Relaxed structures: In0.875Ga0.125As/In0.8125Al0.1875As on In0.875Al0.125As(001)

Each layer is strained to the substrate's lattice, and an alloy is one quasirandom cell.

A superlattice of the two layers (Al5As48Ga3In40), relaxed in r2SCAN:
96
Lattice="8.5334 0 0 0 8.5334 0 0 0 35.9964" pbc="T T T"
Ga 4.286 4.284 0.74
In 8.518 4.286 0.728
In 4.282 8.511 0.732
In 8.515 8.509 0.679
As 6.414 0 2.248
As 2.23 4.278 2.152
As 6.306 4.266 2.18
As 2.118 8.525 2.219
In 6.387 2.15 3.748
In 2.148 2.15 3.741
In 2.147 6.385 3.733
In 6.386 6.383 3.74
As 4.278 2.13 5.306
As 8.524 2.14 5.284
As 0 6.39 5.253
As 4.266 6.403 5.276
In 4.288 4.285 6.818
In 8.512 4.284 6.812
In 4.286 8.514 6.826
In 8.51 8.513 6.821
As 2.14 0 8.328
As 2.131 4.266 8.303
As 6.402 4.362 8.393
As 6.387 8.43 8.418
In 2.152 2.148 9.84
In 6.386 2.143 9.839
In 2.147 6.386 9.84
Ga 6.383 6.379 9.843
As 8.434 6.409 11.245
As 0.003 2.118 11.332
As 4.36 6.308 11.314
As 4.27 2.227 11.398
Ga 4.289 4.283 12.782
In 8.519 4.285 12.794
In 4.285 8.515 12.798
In 8.514 8.509 12.842
As 2.24 4.282 14.201
As 6.299 4.267 14.23
As 2.156 8.527 14.336
As 6.377 0.002 14.367
In 2.181 2.179 15.823
In 6.358 2.178 15.832
In 2.181 6.362 15.817
In 6.356 6.358 15.823
As 8.527 2.145 17.314
As 0.001 6.389 17.284
As 4.279 2.242 17.444
As 4.267 6.295 17.416
Al 4.284 4.286 18.849
In 8.512 4.284 18.836
In 4.286 8.519 18.843
In 8.508 8.516 18.837
As 2.231 4.271 20.219
As 2.139 0.003 20.334
As 6.299 4.37 20.309
As 6.386 8.433 20.424
In 2.174 2.175 21.801
In 6.364 2.169 21.798
In 2.169 6.365 21.805
Al 6.365 6.366 21.801
As 8.432 6.386 23.178
As 0.002 2.141 23.267
As 4.369 6.298 23.294
As 4.269 2.234 23.385
Al 4.285 4.285 24.761
In 8.518 4.286 24.76
In 4.282 8.513 24.763
In 8.515 8.509 24.759
As 2.236 4.28 26.165
As 6.298 4.268 26.193
As 6.39 0.002 26.311
As 2.141 8.527 26.281
In 2.173 2.174 27.779
In 6.365 2.173 27.785
In 2.172 6.366 27.772
In 6.362 6.364 27.778
As 0 6.393 29.248
As 8.526 2.14 29.277
As 4.279 2.235 29.391
As 4.266 6.301 29.363
Al 4.284 4.286 30.791
In 8.511 4.283 30.793
In 4.284 8.519 30.799
In 8.507 8.515 30.804
As 2.236 4.271 32.166
As 2.141 0.003 32.297
As 6.293 4.369 32.257
As 6.38 8.432 32.387
In 2.178 2.182 33.756
In 6.36 2.175 33.753
In 2.172 6.358 33.759
Al 6.36 6.357 33.757
As 8.432 6.371 35.122
As 0.002 2.154 35.211
As 4.27 2.233 35.347
As 4.366 6.297 35.257
